Relaxed structures: Si0.46875Ge0.53125/Si0.09375Ge0.90625 on Si0.875Sn0.125(001)

Each layer is strained to the substrate's lattice, and an alloy is one quasirandom cell.

Bulk Si0.46875Ge0.53125, strained in its (001) plane (17 Ge and 15 Si atoms), relaxed in r2SCAN+rVV10:
32
Lattice="7.8758 0 0 0 7.8758 0 0 0 11.0396" pbc="T T T"
Ge 3.973 0.012 0.655
Ge 7.841 0.014 0.714
Ge 0.026 3.925 0.714
Ge 3.91 3.927 0.655
Ge 1.986 0.004 2.075
Si 5.889 0.03 2.096
Si 1.985 3.933 2.075
Ge 5.889 3.908 2.097
Si 5.876 1.94 3.471
Ge 2 1.999 3.472
Ge 2 5.875 3.473
Ge 5.876 5.938 3.473
Si 3.963 1.968 4.849
Ge 7.848 1.968 4.85
Ge 0 5.906 4.887
Si 3.939 5.906 4.882
Si 0.025 0.012 6.242
Si 3.914 0.011 6.188
Si 3.971 3.926 6.188
Si 7.844 3.925 6.242
Si 1.985 0.031 7.563
Ge 5.892 0.026 7.569
Ge 1.984 3.907 7.562
Si 5.892 3.911 7.569
Si 1.999 1.941 8.947
Si 5.877 1.997 8.947
Ge 2 5.937 8.948
Ge 5.876 5.876 8.948
Ge 0 1.969 10.294
Si 3.938 1.97 10.296
Si 3.942 5.907 10.344
Ge 7.872 5.907 10.347

Bulk Si0.09375Ge0.90625, strained in its (001) plane (29 Ge and 3 Si atoms), relaxed in r2SCAN+rVV10:
32
Lattice="7.8758 0 0 0 7.8758 0 0 0 11.343" pbc="T T T"
Si 0.021 0.004 0.738
Ge 3.915 0.003 0.738
Ge 3.943 3.934 0.714
Ge 7.871 3.934 0.715
Si 1.943 0.001 2.105
Ge 5.933 0.026 2.127
Ge 1.969 3.938 2.126
Ge 5.907 3.911 2.15
Ge 1.964 1.938 3.515
Si 5.91 1.963 3.537
Ge 1.964 5.938 3.515
Ge 5.91 5.912 3.54
Ge 3.96 1.961 4.926
Ge 7.852 1.965 4.931
Ge 0.004 5.911 4.956
Ge 3.932 5.915 4.951
Ge 3.941 0.006 6.374
Ge 7.872 0.006 6.373
Ge 0 3.932 6.368
Ge 3.938 3.933 6.368
Ge 1.969 0.005 7.793
Ge 5.908 0 7.798
Ge 1.964 3.933 7.798
Ge 5.912 3.938 7.804
Ge 1.964 1.965 9.224
Ge 5.913 1.96 9.229
Ge 1.964 5.911 9.223
Ge 5.913 5.915 9.229
Ge 3.935 1.963 10.64
Ge 3.939 5.912 10.645
Ge 0.004 1.937 10.665
Ge 0.001 5.938 10.671

A superlattice of the two layers (70 Ge and 26 Si atoms), relaxed in r2SCAN:
96
Lattice="7.8758 0 0 0 7.8758 0 0 0 33.574" pbc="T T T"
Ge 3.972 0.01 0.696
Ge 7.841 0.01 0.718
Ge 0.021 3.93 0.707
Ge 3.914 3.93 0.675
Ge 1.977 0.005 2.091
Si 5.898 0.025 2.114
Si 1.978 3.933 2.078
Ge 5.895 3.914 2.108
Si 5.879 1.942 3.48
Ge 1.996 2.002 3.481
Ge 1.997 5.873 3.481
Ge 5.879 5.937 3.49
Si 3.963 1.969 4.853
Ge 7.848 1.969 4.861
Ge 0.001 5.905 4.898
Si 3.937 5.906 4.888
Si 0.025 0.012 6.248
Si 3.913 0.011 6.191
Si 3.971 3.926 6.192
Si 7.844 3.925 6.249
Si 1.985 0.031 7.565
Ge 5.891 0.026 7.57
Ge 1.985 3.907 7.564
Si 5.891 3.911 7.57
Si 1.999 1.942 8.945
Si 5.877 1.998 8.945
Ge 2 5.937 8.948
Ge 5.875 5.875 8.946
Ge 0 1.971 10.291
Si 3.938 1.972 10.292
Si 3.942 5.905 10.342
Ge 7.87 5.906 10.345
Ge 3.974 0.013 11.685
Ge 7.84 0.015 11.747
Ge 3.91 3.927 11.696
Ge 0.027 3.924 11.753
Ge 1.987 0.004 13.101
Si 5.887 0.032 13.129
Si 1.984 3.932 13.118
Ge 5.891 3.906 13.139
Si 5.876 1.935 14.513
Ge 2.002 1.989 14.506
Ge 2.001 5.885 14.506
Ge 5.876 5.943 14.504
Ge 7.853 1.936 15.885
Si 3.96 1.961 15.88
Si 3.941 5.912 15.904
Ge 7.874 5.937 15.913
Si 0.022 0.008 17.311
Ge 3.915 0.006 17.276
Ge 3.955 3.929 17.25
Ge 7.862 3.927 17.289
Si 1.951 0.006 18.662
Ge 5.927 0.026 18.686
Ge 1.979 3.931 18.676
Ge 5.899 3.909 18.719
Ge 1.969 1.938 20.075
Si 5.906 1.96 20.099
Ge 1.968 5.937 20.065
Ge 5.907 5.913 20.1
Ge 3.961 1.961 21.488
Ge 7.852 1.965 21.487
Ge 0.006 5.91 21.509
Ge 3.931 5.914 21.51
Ge 3.94 0.005 22.933
Ge 7.873 0.005 22.928
Ge 0.001 3.932 22.923
Ge 3.937 3.933 22.928
Ge 1.968 0.005 24.35
Ge 5.908 0 24.355
Ge 1.964 3.933 24.357
Ge 5.912 3.938 24.362
Ge 1.964 1.964 25.782
Ge 5.912 1.96 25.787
Ge 1.964 5.911 25.781
Ge 5.913 5.915 25.787
Ge 0.005 1.937 27.223
Ge 3.934 1.963 27.2
Ge 0.001 5.938 27.228
Ge 3.938 5.913 27.204
Si 0.02 0.003 28.636
Ge 3.916 0.003 28.641
Ge 3.941 3.935 28.617
Ge 7.873 3.935 28.615
Si 1.94 0 30.001
Ge 5.936 0.027 30.03
Ge 1.966 3.94 30.033
Ge 5.909 3.912 30.046
Ge 1.958 1.932 31.412
Si 5.915 1.969 31.434
Ge 1.958 5.946 31.422
Ge 5.916 5.908 31.437
Ge 3.96 1.959 32.812
Ge 7.851 1.965 32.837
Ge 3.938 5.919 32.844
Ge 7.874 5.913 32.87
